Relaxed crystal structures

Sr2MgWO6 (I4/m), relaxed in HSE06:
{"group": "I4/m", "cell": {"a": 5.569, "c": 7.964}, "sites": [["Sr", "4d", 0, 0.5, 0.25], ["Mg", "2a", 0, 0, 0], ["W", "2b", 0, 0, 0.5], ["O", "4e", 0, 0, 0.2599], ["O", "8h", 0.2244, 0.296, 0]]}

SrCa2WN4 (Pbca), relaxed in HSE06:
{"group": "Pbca", "cell": {"a": 9.292, "b": 11.326, "c": 10.151}, "sites": [["Sr", "8c", 0.1887, 0.1183, 0.2206], ["Ca", "8c", 0.0285, 0.1019, 0.6209], ["Ca", "8c", 0.1315, 0.6384, 0.5336], ["W", "8c", 0.1912, 0.1119, 0.8979], ["N", "8c", 0.0533, 0.0055, 0.838], ["N", "8c", 0.1054, 0.2297, -0.0011], ["N", "8c", 0.1835, 0.5267, 0.0052], ["N", "8c", 0.2081, 0.6744, 0.7567]]}

Sr2CaWO6 (P21/c), relaxed in HSE06:
{"group": "P2_1/c", "cell": {"a": 5.751, "b": 5.879, "c": 10.018, "beta": 125.2}, "sites": [["Sr", "4e", 0.2383, 0.0435, 0.7483], ["Ca", "2a", 0, 0, 0], ["W", "2d", 0.5, 0, 0.5], ["O", "4e", 0.1924, 0.1864, 0.46], ["O", "4e", 0.269, 0.7337, 0.4511], ["O", "4e", 0.358, 0.0288, 0.2744]]}
